Relaxed crystal structures

Nb3Os (Fm-3m), relaxed in r2SCAN:
{"group": "Fm-3m", "cell": {"a": 6.442}, "sites": [["Os", "4a", 0, 0, 0], ["Nb", "4b", 0.5, 0.5, 0.5], ["Nb", "8c", 0.25, 0.25, 0.25]]}

Nb3Ru (P4/mmm), relaxed in r2SCAN:
{"group": "P4/mmm", "cell": {"a": 4.558, "c": 3.216}, "sites": [["Ru", "1a", 0, 0, 0], ["Nb", "1c", 0.5, 0.5, 0], ["Nb", "2e", 0, 0.5, 0.5]]}

Nb3Os (P4/mmm), relaxed in r2SCAN:
{"group": "P4/mmm", "cell": {"a": 4.568, "c": 3.216}, "sites": [["Os", "1a", 0, 0, 0], ["Nb", "1c", 0.5, 0.5, 0], ["Nb", "2e", 0, 0.5, 0.5]]}

Nb3Re (Fm-3m), relaxed in PBEsol:
{"group": "Fm-3m", "cell": {"a": 6.421}, "sites": [["Re", "4a", 0, 0, 0], ["Nb", "4b", 0.5, 0.5, 0.5], ["Nb", "8c", 0.25, 0.25, 0.25]]}

Nb3Re (P4/mmm), relaxed in PBEsol:
{"group": "P4/mmm", "cell": {"a": 4.539, "c": 3.214}, "sites": [["Re", "1a", 0, 0, 0], ["Nb", "1c", 0.5, 0.5, 0], ["Nb", "2e", 0, 0.5, 0.5]]}

Nb3Re (P4/mmm), relaxed in PBEsol:
{"group": "P4/mmm", "cell": {"a": 3.202, "c": 6.493}, "sites": [["Re", "1a", 0, 0, 0], ["Nb", "1b", 0, 0, 0.5], ["Nb", "2h", 0.5, 0.5, 0.2423]]}

Nb3Re (Immm), relaxed in PBEsol:
{"group": "Immm", "cell": {"a": 3.202, "b": 4.521, "c": 9.181}, "sites": [["Re", "2a", 0, 0, 0], ["Nb", "2c", 0.5, 0.5, 0], ["Nb", "4j", 0.5, 0, 0.2444]]}

Nb3Re (Immm), relaxed in r2SCAN:
{"group": "Immm", "cell": {"a": 3.228, "b": 4.537, "c": 9.295}, "sites": [["Re", "2a", 0, 0, 0], ["Nb", "2c", 0.5, 0.5, 0], ["Nb", "4j", 0.5, 0, 0.2432]]}

Nb3Re (P4/mmm), relaxed in r2SCAN:
{"group": "P4/mmm", "cell": {"a": 3.224, "c": 6.558}, "sites": [["Re", "1a", 0, 0, 0], ["Nb", "1b", 0, 0, 0.5], ["Nb", "2h", 0.5, 0.5, 0.241]]}
